Relaxed crystal structures

TcIr3 (Pm-3m), relaxed in r2SCAN:
{"group": "Pm-3m", "cell": {"a": 3.839}, "sites": [["Tc", "1a", 0, 0, 0], ["Ir", "3c", 0, 0.5, 0.5]]}

Pt3Al (I4/mcm), relaxed in r2SCAN:
{"group": "I4/mcm", "cell": {"a": 5.468, "c": 7.894}, "sites": [["Pt", "4a", 0, 0, 0.25], ["Pt", "8h", 0.209, 0.709, 0], ["Al", "4b", 0, 0.5, 0.25]]}

CrIr3 (I4/mmm), relaxed in r2SCAN:
{"group": "I4/mmm", "cell": {"a": 3.803, "c": 7.656}, "sites": [["Cr", "2a", 0, 0, 0], ["Ir", "2b", 0, 0, 0.5], ["Ir", "4d", 0, 0.5, 0.25]]}

CrIr3 (P63/mmc), relaxed in r2SCAN:
{"group": "P6_3/mmc", "cell": {"a": 5.393, "c": 8.735}, "sites": [["Cr", "2a", 0, 0, 0], ["Cr", "2c", "1/3", "2/3", 0.25], ["Ir", "6g", 0.5, 0, 0], ["Ir", "6h", 0.8346, 0.6692, 0.25]]}
